Relaxed crystal structures

LiSrPO4 (P63), relaxed in r2SCAN:
{"group": "P6_3", "cell": {"a": 5.005, "c": 8.355}, "sites": [["Sr", "2a", 0, 0, 0], ["Li", "2b", "1/3", "2/3", 0.6964], ["P", "2b", "1/3", "2/3", 0.2937], ["O", "2b", "1/3", "2/3", 0.4779], ["O", "6c", 0.3034, 0.3599, 0.2378]]}

NaBePO4 (I-4), relaxed in r2SCAN:
{"group": "I-4", "cell": {"a": 4.744, "c": 6.909}, "sites": [["Na", "2b", 0, 0, 0.5], ["Be", "2c", 0, 0.5, 0.25], ["P", "2a", 0, 0, 0], ["O", "8g", 0.1223, 0.2385, 0.125]]}

LiBePO4 (Pc), relaxed in r2SCAN:
{"group": "Pn", "cell": {"a": 6.221, "b": 4.761, "c": 4.668, "beta": 89.84}, "sites": [["Li", "2a", 0, 0.3247, 0.318], ["Be", "2a", 0.5012, 0.3156, 0.3271], ["P", "2a", 0.2512, 0.814, 0.3275], ["O", "2a", 0.4497, 0.6425, 0.2357], ["O", "2a", 0.052, 0.7043, 0.1691], ["O", "2a", 0.2859, 0.1261, 0.2594], ["O", "2a", 0.717, 0.2294, 0.1512]]}

LiBePO4 (P21/c), relaxed in r2SCAN:
{"group": "P2_1/n", "cell": {"a": 6.353, "b": 9.336, "c": 4.678, "beta": 89.9}, "sites": [["Li", "4e", 0.9775, 0.1439, 0.306], ["Be", "4e", 0.479, 0.1692, 0.3145], ["P", "4e", 0.2126, 0.406, 0.3123], ["O", "4e", 0.423, 0.3359, 0.2223], ["O", "4e", 0.0299, 0.3343, 0.1541], ["O", "4e", 0.2724, 0.0663, 0.2571], ["O", "4e", 0.6854, 0.1186, 0.1355]]}
